AgAlSnTeS3 (P1)

This crystal was modelled from AgAlSnTe4 (I-4; itself a constructed crystal) by replacing 75% of the Te by S in an ordered pattern.

How was it computed?
The geometry is from r2SCAN (500 eV cutoff). Single-point runs followed with the hybrid HSE06. Values from PBEsol follow a separate relaxation.

Computing times, on virtual CPUs of a shared AMD EPYC server
Method | k-points | One run
r2SCAN | 6×6×6 | 3.7 min on 1 CPU
PBEsol | 6×6×6 | 1.9 min on 1 CPU
HSE06 | 3×3×3 | 56 s on 1 CPU
One run is the wall time to compute the 7-atom cell from scratch, at fixed geometry with those k-points, plus any analysis of its bands, orbitals and charges, which differs between methods.

Spin-orbit coupling is left out of the properties listed below, though the crystal holds Te. The formation energy's elemental references include the S8 molecule.

Where are the atoms?
Triclinic, P1 (No. 1), with a = 5.795 Å, b = 6.093 Å, c = 6.544 Å, α = 114.0°, β = 114.3°, γ = 92.2°
Al (0.768, 0.270, 0.512)
Ag (0.985, 0.997, 0.980)
Sn (0.507, 0.497, 0.001)
S (0.862, 0.368, 0.252), (0.116, 0.153, 0.724), (0.628, 0.584, 0.723)
Te (0.384, 0.881, 0.308)

What does the calculation predict?
Band gap (eV): r2SCAN gives 1.63, HSE06 gives 2.18, PBEsol gives 1.25
Formation energy (eV/atom): r2SCAN gives −0.615, PBEsol gives −0.488
Volume per atom (Å³): r2SCAN gives 26.66, PBEsol gives 25.50
Mean static permittivity: r2SCAN gives 9.5
Harmonic-mean electron mass (m_e): r2SCAN gives 0.264

In r2SCAN the valence edge is mainly Te p and S p.

What is known of its stability?
At 0 K, r2SCAN finds no imaginary vibration at the zone centre. Its r2SCAN energy of mixing from AgAlSnTe4 and AgAlSnS4 in the I-4 structure is +14 meV/atom.